Relaxed point defects in Ba4GeP4 (P-43n)

Each is one defect in a periodic cell, named by the atoms that it adds and removes. Nearby atoms may have rearranged, and its site needn't be the most stable one. Unless it was free, the lattice is the bulk crystal's, which may come from another functional.

One interstitial Ge atom (Ba32Ge9P32, charge +4), relaxed in r2SCAN+rVV10:
73
Lattice="13.0962 0 0 0 13.0962 0 0 0 13.0962" pbc="T T T"
Ge 3.234 6.543 0.007
Ge 9.835 6.539 0.007
Ge 13.082 6.543 0.006
Ge 13.081 13.089 0.006
Ba 8.416 1.673 1.242
Ba 4.654 11.402 1.242
P 8.574 5.092 1.334
P 1.593 5.358 1.288
P 11.476 7.727 1.292
P 4.503 7.984 1.333
P 11.7 1.299 1.384
P 1.365 11.78 1.384
Ba 1.891 1.884 1.905
Ba 5.394 4.776 1.933
Ba 7.679 8.308 1.934
Ba 11.173 11.193 1.9
P 5.176 1.473 1.975
Ba 11.668 4.342 2.018
Ba 1.41 8.74 2.02
P 7.893 11.606 1.988
Ge 6.532 13.089 3.298
P 7.994 1.36 4.56
P 5.067 11.727 4.56
Ba 11.327 1.17 4.704
Ba 8.43 4.613 4.724
Ba 4.634 8.474 4.722
Ba 1.74 11.913 4.709
Ba 1.875 5.314 4.808
Ba 11.187 7.767 4.806
P 1.423 2.013 5.149
P 11.685 4.579 5.174
P 5.165 5.181 5.162
P 7.893 7.901 5.162
P 1.372 8.502 5.172
P 11.643 11.074 5.15
Ba 4.779 1.891 5.316
Ba 8.284 11.189 5.317
Ge 13.078 3.262 6.553
Ge 6.529 6.541 6.554
Ge 13.079 9.817 6.553
Ba 8.283 1.893 7.79
Ba 4.783 11.186 7.788
P 1.372 4.584 7.93
P 7.894 5.182 7.946
P 5.164 7.897 7.945
P 11.692 8.491 7.931
P 11.643 1.995 7.952
P 1.423 11.076 7.955
Ba 11.181 5.306 8.301
Ba 1.875 7.77 8.3
Ba 1.741 1.175 8.399
Ba 4.633 4.609 8.387
Ba 8.429 8.469 8.382
Ba 11.327 11.903 8.402
P 5.07 1.35 8.539
P 8 11.724 8.553
Ge 6.533 13.088 9.809
P 7.892 1.474 11.125
Ba 1.405 4.346 11.082
Ba 11.658 8.737 11.081
P 5.174 11.606 11.124
Ba 11.174 1.885 11.203
Ba 7.672 4.774 11.173
Ba 5.394 8.308 11.174
Ba 1.894 11.199 11.202
P 1.364 1.304 11.726
P 11.701 11.78 11.723
P 4.496 5.096 11.777
P 11.479 5.358 11.818
P 1.591 7.73 11.819
P 8.571 7.98 11.77
Ba 4.651 1.678 11.855
Ba 8.412 11.404 11.868

One interstitial Ge atom (Ba32Ge9P32, charge +2), loosely relaxed in r2SCAN+rVV10:
73
Lattice="13.0962 0 0 0 13.0962 0 0 0 13.0962" pbc="T T T"
Ge 0.067 0.132 0.069
Ge 2.969 3.494 0.092
Ba 8.475 1.719 1.268
P 8.498 5.085 1.331
P 1.868 5.203 1.304
Ba 4.71 11.324 1.281
P 11.755 1.383 1.441
P 11.113 7.93 1.419
P 4.534 7.956 1.357
P 1.417 11.756 1.353
Ba 11.775 4.62 1.696
Ba 1.193 8.558 1.764
Ba 7.781 8.296 1.938
Ba 11.209 11.23 1.935
P 5.24 1.426 2.019
Ba 5.363 4.77 1.985
P 7.956 11.605 1.986
Ba 1.919 1.672 2.262
Ge 6.607 13.058 3.3
P 8.064 1.319 4.597
Ba 8.468 4.609 4.642
P 5.125 11.685 4.573
Ba 11.372 1.222 4.701
Ba 4.649 8.417 4.667
Ba 1.788 11.812 4.741
Ba 1.899 5.283 4.777
Ba 11.186 7.773 4.783
P 11.763 4.534 5.041
P 1.366 8.512 5.077
P 5.171 5.143 5.184
P 7.909 7.872 5.195
P 11.67 11.102 5.178
Ba 4.873 1.849 5.336
Ba 8.332 11.149 5.32
P 1.524 1.941 5.353
Ge 0.01 3.281 6.571
Ge 6.552 6.503 6.56
Ge 13.09 9.807 6.556
Ba 8.336 1.883 7.791
Ba 4.832 11.157 7.78
P 1.367 4.639 7.921
P 7.886 5.121 7.918
P 1.482 11.106 7.93
P 11.672 2.023 7.974
P 5.196 7.845 7.958
P 11.745 8.519 8.007
Ba 11.12 5.334 8.199
Ba 1.942 7.826 8.245
Ba 4.615 4.561 8.393
Ba 11.385 11.891 8.437
Ba 1.766 1.253 8.53
P 5.134 1.284 8.543
Ba 8.469 8.425 8.453
P 8.073 11.676 8.533
Ge 6.641 13.025 9.792
Ba 0.941 4.931 11.031
P 7.99 1.421 11.101
P 5.28 11.558 11.123
Ba 11.179 1.976 11.212
Ba 7.731 4.796 11.175
Ba 5.319 8.333 11.169
Ba 1.97 11.254 11.194
Ba 11.807 8.556 11.324
P 10.988 5.25 11.573
P 1.956 8.01 11.607
P 4.256 4.933 11.747
P 8.46 8.027 11.748
P 11.895 11.905 11.686
Ba 4.876 1.526 11.861
P 1.451 1.728 11.856
Ba 8.544 11.356 11.888
Ge 9.768 6.589 13.079
Ge 3.197 6.665 13.062

One interstitial Ge atom (Ba32Ge9P32, charge +1, atomic moments summing to 0.5 μB), loosely relaxed in r2SCAN+rVV10:
73
Lattice="13.0962 0 0 0 13.0962 0 0 0 13.0962" pbc="T T T"
Ge 0.015 0.054 0.057
Ba 8.462 1.716 1.265
P 8.505 5.073 1.345
P 1.886 5.211 1.297
Ba 4.692 11.331 1.274
P 11.717 1.336 1.442
P 11.116 7.901 1.441
P 4.529 7.991 1.391
P 1.391 11.719 1.38
Ba 11.798 4.598 1.687
Ba 1.196 8.529 1.765
Ba 5.34 4.763 1.948
Ba 7.771 8.285 1.931
Ba 11.189 11.189 1.937
P 5.238 1.422 2.014
P 7.942 11.597 1.993
Ba 1.928 1.7 2.162
Ge 6.597 13.057 3.304
P 8.059 1.322 4.6
Ba 8.465 4.613 4.634
P 5.115 11.69 4.582
Ba 11.371 1.217 4.693
Ba 4.645 8.427 4.663
Ba 1.774 11.825 4.723
Ba 1.904 5.286 4.77
Ba 11.19 7.763 4.787
P 11.759 4.534 5.048
P 1.364 8.513 5.087
P 5.174 5.146 5.189
P 7.915 7.879 5.195
P 11.656 11.097 5.191
P 1.514 1.948 5.314
Ba 4.859 1.859 5.33
Ba 8.322 11.154 5.321
Ge 0.015 3.275 6.565
Ge 6.552 6.511 6.555
Ge 13.089 9.809 6.561
Ba 8.338 1.887 7.793
Ba 4.822 11.168 7.784
P 1.384 4.629 7.92
P 7.899 5.138 7.916
P 5.197 7.87 7.938
P 1.476 11.114 7.933
P 11.676 2.015 7.971
P 11.746 8.512 8.011
Ba 11.137 5.321 8.22
Ba 1.938 7.827 8.262
Ba 4.631 4.588 8.432
Ba 1.771 1.269 8.535
P 5.132 1.298 8.533
Ba 8.467 8.43 8.466
P 8.065 11.687 8.522
Ba 11.378 11.879 8.459
Ge 6.634 13.033 9.792
P 7.994 1.423 11.096
Ba 0.983 4.929 11.059
P 5.266 11.573 11.114
Ba 11.223 1.947 11.227
Ba 7.753 4.788 11.185
Ba 5.328 8.332 11.162
Ba 1.938 11.288 11.211
Ba 11.818 8.522 11.338
P 10.997 5.232 11.582
P 1.972 8.037 11.619
P 11.801 11.79 11.711
Ba 4.851 1.568 11.846
P 4.468 5.095 11.752
P 8.474 8.028 11.759
P 1.422 1.671 11.907
Ba 8.513 11.345 11.889
Ge 2.969 3.575 13.042
Ge 9.774 6.573 13.092
Ge 3.235 6.683 13.065

P in place of one Ba atom (Ba31Ge8P33, charge +1), loosely relaxed in r2SCAN+rVV10:
72
Lattice="13.0962 0 0 0 13.0962 0 0 0 13.0962" pbc="T T T"
Ge 9.774 6.557 0.014
Ge 0.102 13.015 0.106
P 1.349 2.447 1.109
Ba 8.528 1.741 1.265
P 8.46 5.073 1.34
Ba 4.629 11.44 1.291
P 1.347 11.485 1.29
P 12.183 1.62 1.412
P 1.882 4.586 1.379
P 4.427 7.855 1.375
P 11.107 7.883 1.48
Ba 1.227 8.355 1.743
Ba 11.749 4.688 1.846
Ba 5.211 4.687 1.88
Ba 7.714 8.254 1.934
P 5.398 1.438 1.98
Ba 11.198 11.081 1.953
P 8.008 11.594 2.009
Ge 6.67 13.072 3.297
P 5.144 11.719 4.548
Ba 1.745 12.04 4.505
P 8.115 1.317 4.614
Ba 8.415 4.618 4.644
Ba 4.596 8.447 4.647
Ba 11.443 1.279 4.727
Ba 1.866 5.167 4.759
Ba 11.184 7.786 4.856
P 1.348 8.556 5.034
P 5.16 5.18 5.147
Ba 4.76 1.878 5.195
P 11.714 4.571 5.162
P 7.905 7.911 5.179
P 11.659 11.172 5.176
P 1.49 1.996 5.441
Ba 8.332 11.173 5.361
Ge 6.527 6.555 6.534
Ge 0.031 9.886 6.505
Ge 13.081 3.294 6.683
Ba 4.797 11.229 7.746
Ba 8.279 1.906 7.808
P 7.873 5.189 7.912
P 5.167 7.934 7.888
P 1.478 11.161 7.885
P 11.615 2.016 8.037
P 11.738 8.593 8
P 1.307 4.649 8.068
Ba 1.896 7.794 8.206
Ba 11.136 5.36 8.313
Ba 4.589 4.619 8.383
Ba 8.459 8.464 8.435
Ba 1.758 1.249 8.543
P 5.072 1.37 8.542
Ba 11.344 11.887 8.454
P 7.98 11.725 8.599
Ge 6.511 0.031 9.855
Ba 5.375 8.384 11.084
P 7.888 1.485 11.161
Ba 11.155 1.968 11.24
Ba 7.764 4.818 11.165
Ba 1.921 11.134 11.157
P 5.125 11.692 11.16
Ba 1.168 4.711 11.288
Ba 11.813 8.495 11.343
P 4.556 5.103 11.649
P 1.956 7.921 11.56
P 11.095 5.24 11.668
P 8.511 8.049 11.764
P 11.73 11.889 11.77
Ba 8.438 11.387 11.882
Ba 4.662 1.779 12
P 1.377 1.601 12.062
Ge 3.318 6.589 12.881

P in place of one Ba atom (Ba31Ge8P33, charge +3), loosely relaxed in r2SCAN+rVV10:
72
Lattice="13.0962 0 0 0 13.0962 0 0 0 13.0962" pbc="T T T"
Ge 9.801 6.532 0.019
Ge 0.04 12.84 0.074
P 0.931 2.453 0.834
Ba 8.463 1.753 1.276
P 8.451 5.066 1.335
P 1.329 11.429 1.282
Ba 4.632 11.479 1.285
P 4.484 7.954 1.367
P 12.237 1.475 1.504
P 1.791 4.171 1.484
P 11.146 7.833 1.498
Ba 1.241 8.34 1.757
Ba 5.214 4.741 1.86
Ba 11.655 4.695 1.949
Ba 7.76 8.262 1.931
P 5.377 1.474 1.977
Ba 11.15 10.993 2.011
P 7.991 11.614 2.017
Ge 6.651 13.094 3.304
P 5.12 11.758 4.54
Ba 1.729 12.03 4.52
P 8.104 1.327 4.616
Ba 4.608 8.494 4.647
Ba 8.397 4.615 4.658
Ba 11.402 1.252 4.827
Ba 1.848 5.168 4.825
Ba 11.189 7.767 4.89
P 1.346 8.547 5.025
P 5.145 5.213 5.12
Ba 4.754 1.908 5.193
P 11.696 4.546 5.217
P 7.913 7.924 5.155
P 11.64 11.152 5.196
P 1.464 1.988 5.438
Ba 8.301 11.188 5.367
Ge 6.532 6.582 6.507
Ge 0.031 9.875 6.509
Ge 13.081 3.287 6.715
Ba 4.788 11.282 7.712
Ba 8.271 1.92 7.813
P 5.174 7.97 7.845
P 7.868 5.216 7.9
P 1.48 11.157 7.878
P 11.774 8.579 8.018
P 11.634 2.012 8.102
P 1.324 4.636 8.087
Ba 1.922 7.804 8.178
Ba 4.615 4.649 8.359
Ba 11.141 5.356 8.357
Ba 8.51 8.463 8.384
Ba 11.336 11.872 8.448
Ba 1.778 1.235 8.494
P 5.085 1.416 8.558
P 7.951 11.695 8.638
Ge 6.509 0.051 9.856
Ba 5.572 8.554 10.919
Ba 7.799 4.834 11.147
Ba 1.947 11.1 11.108
P 7.896 1.496 11.168
P 5.083 11.77 11.168
Ba 11.134 1.947 11.252
Ba 1.232 4.775 11.283
Ba 11.816 8.477 11.35
P 1.951 7.925 11.564
P 4.576 5.169 11.67
P 11.148 5.188 11.727
P 8.582 8.043 11.754
P 11.671 11.827 11.758
Ba 8.418 11.41 11.905
Ba 4.707 1.842 11.983
P 1.406 1.469 12.099
Ge 3.579 6.879 12.714

P in place of one Ba atom (Ba31Ge8P33, charge -1), relaxed in r2SCAN+rVV10:
72
Lattice="13.0962 0 0 0 13.0962 0 0 0 13.0962" pbc="T T T"
Ge 9.868 6.486 0.023
Ge 0.023 0.101 0.264
P 2.22 2.969 0.927
Ba 8.381 1.692 1.304
P 8.535 4.998 1.323
P 1.926 5.119 1.253
P 4.541 7.961 1.327
Ba 4.607 11.389 1.295
P 1.314 11.566 1.323
P 11.466 1.177 1.471
P 11.167 7.795 1.473
Ba 11.972 4.344 1.694
Ba 1.249 8.411 1.714
Ba 5.153 4.635 1.808
Ba 7.762 8.19 1.885
Ba 11.156 11.087 1.909
P 7.899 11.484 2.036
P 5.258 1.354 2.071
Ge 6.609 13.004 3.334
Ba 1.744 12.01 4.51
Ba 8.444 4.569 4.597
Ba 4.626 8.425 4.607
P 5.114 11.669 4.628
Ba 11.414 1.226 4.689
P 8.068 1.26 4.658
Ba 1.871 5.134 4.71
Ba 11.216 7.724 4.785
P 1.365 8.517 5.03
P 11.732 4.528 5.107
P 5.17 5.144 5.123
Ba 4.749 1.842 5.233
P 7.938 7.856 5.153
P 11.648 11.114 5.166
P 1.483 1.956 5.446
Ba 8.316 11.125 5.368
Ge 6.548 6.518 6.504
Ge 0.021 9.842 6.494
Ge 13.076 3.265 6.651
Ba 8.27 1.864 7.822
Ba 4.784 11.201 7.786
P 7.891 5.15 7.892
P 5.197 7.907 7.866
P 1.471 11.142 7.868
P 11.61 2.009 8.042
P 1.328 4.652 8.001
P 11.743 8.543 7.986
Ba 1.923 7.816 8.215
Ba 11.149 5.326 8.29
Ba 4.622 4.605 8.392
Ba 8.468 8.437 8.431
P 5.046 1.349 8.549
Ba 11.352 11.858 8.451
Ba 1.719 1.24 8.581
P 7.976 11.7 8.624
Ge 6.485 0.024 9.885
Ba 5.392 8.379 11.114
P 7.85 1.483 11.167
Ba 1.23 4.806 11.205
Ba 7.79 4.81 11.178
Ba 1.895 11.222 11.229
P 5.132 11.685 11.178
Ba 11.118 1.927 11.293
Ba 11.852 8.514 11.353
P 2.022 8.007 11.543
P 4.606 5.147 11.617
P 11.15 5.209 11.616
P 8.58 8.016 11.745
P 11.87 11.905 11.664
Ba 8.493 11.405 11.901
Ba 4.578 1.797 12.026
P 1.287 1.813 12.237
Ge 3.335 6.609 12.932

P in place of one Ba atom (Ba31Ge8P33, charge -3), relaxed in r2SCAN+rVV10:
72
Lattice="13.0962 0 0 0 13.0962 0 0 0 13.0962" pbc="T T T"
Ge 9.813 6.472 0.029
Ge 0.084 0.098 0.061
P 1.265 11.513 1.179
Ba 8.516 1.696 1.267
P 4.563 8.104 1.296
Ba 4.564 11.587 1.306
P 11.664 1.292 1.367
P 8.493 5.007 1.358
P 1.918 5.36 1.385
P 11.106 7.829 1.462
Ba 11.991 4.498 1.733
Ba 1.237 8.474 1.744
Ba 11.2 11.155 1.817
Ba 5.063 4.694 1.877
Ba 7.736 8.219 1.888
P 5.568 1.524 2.017
P 7.973 11.477 2.049
P 3.455 1.564 2.223
Ge 6.745 12.964 3.377
Ba 1.788 12.187 4.334
Ba 11.438 1.285 4.63
Ba 8.401 4.581 4.597
Ba 4.611 8.465 4.595
P 5.149 11.723 4.603
P 8.164 1.237 4.674
Ba 1.873 5.182 4.676
Ba 11.208 7.792 4.772
P 1.369 8.542 5.027
Ba 4.772 1.892 5.144
P 11.677 4.628 5.115
P 11.698 11.18 5.093
P 5.145 5.188 5.163
P 7.917 7.873 5.18
P 1.405 2.093 5.312
Ba 8.421 11.099 5.407
Ge 0.054 9.916 6.424
Ge 6.516 6.541 6.541
Ge 13.024 3.335 6.629
Ba 8.227 1.878 7.82
P 1.479 11.195 7.784
Ba 4.779 11.23 7.781
P 11.516 2.042 7.948
P 7.849 5.167 7.927
P 5.158 7.941 7.885
P 11.704 8.61 7.944
P 1.266 4.668 8.062
Ba 1.851 7.825 8.231
Ba 11.118 5.357 8.323
Ba 1.724 1.277 8.415
Ba 4.562 4.634 8.448
Ba 11.361 11.879 8.442
P 5.012 1.385 8.543
Ba 8.427 8.441 8.481
P 7.95 11.732 8.593
Ge 6.434 0.062 9.894
Ba 1.792 11.207 11.122
P 7.809 1.477 11.172
Ba 11.128 1.849 11.201
Ba 7.703 4.772 11.23
Ba 5.28 8.353 11.179
P 5.1 11.675 11.155
Ba 1.209 4.625 11.39
Ba 11.828 8.466 11.376
P 1.972 7.939 11.513
P 1.236 1.351 11.559
P 11.086 5.153 11.639
P 4.534 5.124 11.714
P 8.511 7.973 11.733
P 11.646 11.741 11.687
Ba 8.398 11.356 11.873
Ba 4.392 1.752 12.108
Ge 3.236 6.641 13.047

P in place of one Ba atom (Ba31Ge8P33, charge +2, atomic moments summing to 0.4 μB), loosely relaxed in r2SCAN+rVV10:
72
Lattice="13.0962 0 0 0 13.0962 0 0 0 13.0962" pbc="T T T"
Ge 9.797 6.541 0.025
Ge 0.061 12.907 0.087
P 1.15 2.369 1.033
Ba 8.482 1.756 1.268
P 8.446 5.075 1.338
P 1.331 11.435 1.282
Ba 4.625 11.483 1.284
P 4.484 7.943 1.355
P 12.193 1.526 1.459
P 1.797 4.318 1.461
P 11.137 7.85 1.495
Ba 1.235 8.333 1.749
Ba 5.184 4.721 1.865
Ba 11.699 4.666 1.899
Ba 7.759 8.265 1.932
P 5.381 1.468 1.983
Ba 11.171 11.035 1.985
P 7.995 11.609 2.017
Ge 6.656 13.092 3.301
P 5.125 11.748 4.542
Ba 1.728 12.035 4.512
P 8.104 1.328 4.617
Ba 8.401 4.62 4.648
Ba 4.603 8.484 4.65
Ba 11.418 1.259 4.779
Ba 1.841 5.148 4.796
Ba 11.187 7.766 4.873
P 1.346 8.547 5.024
P 5.144 5.209 5.127
Ba 4.749 1.897 5.196
P 11.697 4.551 5.198
P 7.909 7.923 5.16
P 11.643 11.154 5.189
P 1.471 1.982 5.449
Ba 8.308 11.185 5.367
Ge 6.53 6.576 6.513
Ge 0.028 9.873 6.505
Ge 13.073 3.279 6.707
Ba 4.791 11.27 7.72
Ba 8.273 1.917 7.812
P 7.866 5.21 7.905
P 5.17 7.961 7.855
P 1.477 11.149 7.88
P 11.761 8.575 8.009
P 11.616 2.002 8.072
P 1.31 4.626 8.094
Ba 1.908 7.787 8.179
Ba 11.144 5.35 8.343
Ba 4.602 4.637 8.361
Ba 8.5 8.469 8.389
Ba 11.334 11.871 8.447
Ba 1.769 1.238 8.523
P 5.077 1.404 8.554
P 7.958 11.705 8.625
Ge 6.508 0.049 9.857
Ba 5.528 8.527 10.955
Ba 1.939 11.134 11.129
P 7.889 1.498 11.164
Ba 7.799 4.826 11.155
P 5.099 11.749 11.167
Ba 11.147 1.953 11.253
Ba 1.217 4.735 11.323
Ba 11.816 8.486 11.349
P 1.965 7.93 11.548
P 4.583 5.155 11.657
P 11.128 5.21 11.704
P 8.563 8.046 11.754
P 11.693 11.843 11.759
Ba 8.431 11.412 11.897
Ba 4.679 1.814 11.997
P 1.37 1.524 12.079
Ge 3.528 6.818 12.742

P in place of one Ba atom (Ba31Ge8P33, charge -2, atomic moments summing to 0.4 μB), relaxed in r2SCAN+rVV10:
72
Lattice="13.0962 0 0 0 13.0962 0 0 0 13.0962" pbc="T T T"
Ge 0.061 0.12 0.036
Ge 9.819 6.478 0.025
P 1.366 11.661 1.207
P 11.618 1.301 1.333
Ba 8.499 1.711 1.263
P 4.59 8.08 1.295
Ba 4.623 11.405 1.296
P 8.492 5.02 1.361
P 1.939 5.378 1.419
P 11.11 7.844 1.458
Ba 12.001 4.501 1.728
Ba 1.215 8.503 1.722
Ba 11.23 11.176 1.841
Ba 5.091 4.725 1.866
Ba 7.764 8.223 1.903
P 5.449 1.453 1.989
P 7.972 11.521 2.035
P 3.367 1.405 2.245
Ge 6.706 12.957 3.382
Ba 1.786 12.153 4.399
P 8.099 1.288 4.633
Ba 11.441 1.284 4.61
Ba 8.426 4.608 4.611
Ba 4.61 8.438 4.602
P 5.15 11.697 4.615
Ba 1.857 5.228 4.701
Ba 11.21 7.793 4.77
P 1.367 8.56 5.023
P 11.686 4.628 5.107
P 11.686 11.181 5.108
Ba 4.743 1.86 5.214
P 5.148 5.165 5.158
P 7.915 7.882 5.187
P 1.414 2.098 5.291
Ba 8.413 11.108 5.407
Ge 0.045 9.911 6.439
Ge 6.517 6.533 6.537
Ge 13.03 3.338 6.615
Ba 8.23 1.885 7.815
P 1.482 11.189 7.797
Ba 4.784 11.215 7.796
P 11.519 2.036 7.916
P 7.852 5.168 7.926
P 5.155 7.928 7.881
P 11.707 8.61 7.946
P 1.269 4.668 8.059
Ba 1.852 7.829 8.241
Ba 11.126 5.357 8.314
Ba 1.711 1.279 8.411
Ba 4.563 4.637 8.448
Ba 8.431 8.44 8.477
Ba 11.381 11.887 8.455
P 5.014 1.373 8.551
P 7.964 11.739 8.592
Ge 6.451 0.048 9.894
Ba 1.815 11.226 11.118
P 7.799 1.479 11.178
Ba 11.113 1.866 11.177
Ba 7.707 4.781 11.222
Ba 5.3 8.333 11.162
P 5.115 11.673 11.171
Ba 1.206 4.645 11.392
Ba 11.825 8.461 11.351
P 1.204 1.381 11.541
P 1.974 7.965 11.539
P 11.088 5.157 11.637
P 4.528 5.124 11.718
P 8.52 7.977 11.737
P 11.694 11.727 11.72
Ba 8.431 11.355 11.864
Ba 4.362 1.746 12.044
Ge 3.237 6.646 13.05

Ba in place of one P atom (Ba33Ge8P31, charge +1), relaxed in r2SCAN+rVV10:
72
Lattice="13.0962 0 0 0 13.0962 0 0 0 13.0962" pbc="T T T"
Ge 9.86 6.595 0.04
Ge 3.299 6.571 0.068
Ba 8.507 1.749 1.205
Ba 4.682 11.331 1.211
P 1.44 11.786 1.332
P 11.787 1.361 1.373
P 8.545 5.108 1.392
P 1.967 5.215 1.444
P 4.584 7.991 1.446
P 11.188 7.888 1.511
Ba 11.797 4.572 1.651
Ba 1.262 8.589 1.657
Ba 1.989 1.969 1.86
Ba 5.356 4.78 1.931
Ba 7.778 8.322 1.934
Ba 11.227 11.216 1.88
P 5.23 1.454 2.008
P 7.986 11.647 1.952
Ge 6.626 13.063 3.215
Ba 1.068 5.715 4.382
P 5.15 11.563 4.489
Ba 11.348 1.289 4.642
P 8.005 1.395 4.564
Ba 1.712 11.945 4.595
Ba 8.458 4.664 4.662
Ba 4.6 8.468 4.682
Ba 11.025 7.942 4.831
P 1.317 8.698 5.029
P 1.571 2.238 5.089
P 11.517 4.551 5.151
P 7.845 7.917 5.193
P 11.63 11.213 5.175
Ba 4.853 1.36 5.341
Ba 8.327 11.202 5.325
Ba 3.762 4.46 5.902
Ge 0.038 3.361 6.528
Ge 6.473 6.399 6.484
Ge 13.078 9.922 6.539
Ba 8.313 1.898 7.803
Ba 4.853 11.143 7.84
P 1.497 11.21 7.85
P 11.712 2.039 7.905
P 1.414 4.764 7.882
P 5.067 7.737 7.891
P 7.933 5.156 7.961
P 11.727 8.583 7.982
Ba 11.171 5.349 8.32
Ba 1.888 7.893 8.283
Ba 1.8 1.317 8.432
Ba 8.357 8.389 8.424
P 5.066 1.443 8.482
P 8.052 11.699 8.502
Ba 11.362 11.913 8.465
Ba 4.891 4.636 8.988
Ge 6.586 13.08 9.796
P 7.968 1.462 11.11
Ba 1.949 11.231 11.136
P 5.245 11.559 11.12
Ba 11.25 1.905 11.153
Ba 5.347 8.273 11.228
Ba 1.291 4.675 11.328
Ba 7.919 4.779 11.258
Ba 11.879 8.473 11.322
P 2.053 7.901 11.624
P 1.42 1.413 11.704
P 11.168 5.21 11.656
P 11.787 11.741 11.731
P 8.575 8.026 11.774
Ba 8.507 11.342 11.827
Ba 4.726 1.637 11.857
P 4.649 5 11.998
Ge 0.061 0.033 13.076

Ba in place of one P atom (Ba33Ge8P31, charge +3), loosely relaxed in r2SCAN+rVV10:
72
Lattice="13.0962 0 0 0 13.0962 0 0 0 13.0962" pbc="T T T"
Ge 3.233 6.559 0.008
Ge 9.852 6.702 0.09
Ba 8.418 1.728 1.212
Ba 4.606 11.293 1.217
P 1.88 5.154 1.333
P 1.329 11.779 1.347
P 11.701 1.402 1.389
P 8.53 5.174 1.423
P 4.501 7.94 1.425
P 11.123 7.988 1.53
Ba 11.75 4.624 1.707
Ba 1.187 8.538 1.742
P 5.173 1.41 1.943
Ba 1.872 1.889 1.94
Ba 5.285 4.755 1.908
Ba 11.129 11.243 1.907
P 7.876 11.626 1.896
Ba 7.699 8.335 1.962
Ge 6.54 13.032 3.214
Ba 1.62 5.4 4.364
P 8.04 1.307 4.486
P 5.079 11.638 4.508
Ba 8.414 4.609 4.608
Ba 1.738 11.875 4.644
Ba 11.446 1.304 4.677
Ba 4.559 8.362 4.685
Ba 11.035 7.755 4.827
P 11.656 4.544 5.006
Ba 4.833 1.769 5.214
P 1.313 8.475 5.158
P 11.621 11.122 5.172
P 5.093 5.006 5.26
P 7.713 7.925 5.258
Ba 8.28 11.164 5.265
P 1.648 2.245 5.393
Ge 13.007 9.812 6.514
Ge 0.012 3.487 6.611
Ge 6.462 6.398 6.602
Ba 3.013 4.719 7.52
Ba 8.452 1.789 7.633
Ba 4.823 11.068 7.736
P 8.179 5.225 7.786
P 11.687 2.036 7.934
P 1.417 11.124 7.88
P 11.709 8.51 8.022
P 4.979 7.465 8.051
Ba 11.189 5.315 8.326
P 4.869 1.218 8.354
Ba 1.849 8.115 8.413
Ba 11.293 11.84 8.448
Ba 1.612 1.071 8.462
Ba 8.392 8.436 8.466
P 7.943 11.778 8.497
Ba 5.802 4.061 9.157
Ge 6.428 0.068 9.736
P 7.675 1.722 10.913
P 5.133 11.65 11.059
Ba 11.124 1.958 11.172
Ba 5.285 8.262 11.229
Ba 1.86 11.247 11.234
Ba 1.192 4.655 11.431
Ba 11.829 8.533 11.365
Ba 7.984 4.926 11.465
P 1.956 7.924 11.647
P 1.292 1.425 11.724
P 11.132 5.301 11.668
P 11.645 11.819 11.71
P 4.502 5.049 11.768
P 8.509 8.104 11.799
Ba 8.366 11.408 11.799
Ba 4.509 1.66 11.938
Ge 13.026 0.056 13.092

Ba in place of one P atom (Ba33Ge8P31, charge +5), relaxed in r2SCAN+rVV10:
72
Lattice="13.0962 0 0 0 13.0962 0 0 0 13.0962" pbc="T T T"
Ge 13.037 0.007 0.022
Ge 9.819 6.599 0.054
P 1.851 5.021 1.147
Ba 8.377 1.697 1.198
Ba 4.637 11.279 1.239
P 11.691 1.339 1.409
P 8.513 5.09 1.399
P 1.338 11.755 1.388
P 4.437 7.855 1.51
P 11.125 7.866 1.53
Ba 11.74 4.559 1.624
Ba 1.186 8.547 1.718
Ba 1.9 1.844 1.886
Ba 5.306 4.715 1.885
Ba 7.719 8.282 1.945
Ba 11.132 11.124 1.851
P 5.156 1.399 1.996
P 7.904 11.608 1.992
Ge 6.531 13.037 3.261
Ba 1.737 5.457 4.031
Ba 11.152 1.06 4.507
P 7.987 1.336 4.558
Ba 8.361 4.616 4.628
P 5.068 11.684 4.554
Ba 1.759 11.874 4.637
Ba 4.624 8.47 4.667
Ba 11.077 7.803 4.814
P 11.757 4.636 5.032
P 11.651 11.055 5.155
Ba 4.873 1.818 5.303
P 5.012 5.08 5.35
P 7.78 7.889 5.263
P 1.384 8.371 5.267
Ba 8.253 11.139 5.307
P 1.773 2.492 5.514
Ge 12.875 3.162 6.28
Ge 13.065 9.8 6.531
Ge 6.456 6.486 6.614
Ba 2.609 5.51 7.189
Ba 4.875 11.114 7.742
Ba 8.356 1.775 7.752
P 1.398 11.309 7.802
P 8.049 5.187 7.856
P 11.786 2.139 7.97
P 4.985 7.623 8.04
P 11.819 8.498 8.064
Ba 11.08 5.369 8.328
P 5.025 1.172 8.431
Ba 1.776 1.163 8.528
Ba 8.417 8.451 8.513
P 8.015 11.713 8.538
Ba 11.334 11.814 8.492
Ba 1.959 8.492 8.633
Ba 5.394 4.252 8.867
Ge 6.496 13.06 9.807
P 7.77 1.579 11.007
P 5.166 11.578 11.102
Ba 11.136 1.908 11.231
Ba 1.206 4.641 11.319
Ba 5.316 8.253 11.287
Ba 1.908 11.298 11.296
Ba 7.882 4.831 11.359
Ba 11.831 8.472 11.413
P 11.109 5.221 11.624
P 1.966 7.923 11.698
P 11.694 11.763 11.724
P 1.308 1.406 11.758
P 4.549 5.054 11.754
P 8.517 8.041 11.804
Ba 4.59 1.662 11.93
Ba 8.409 11.368 11.862
Ge 3.233 6.509 13.087
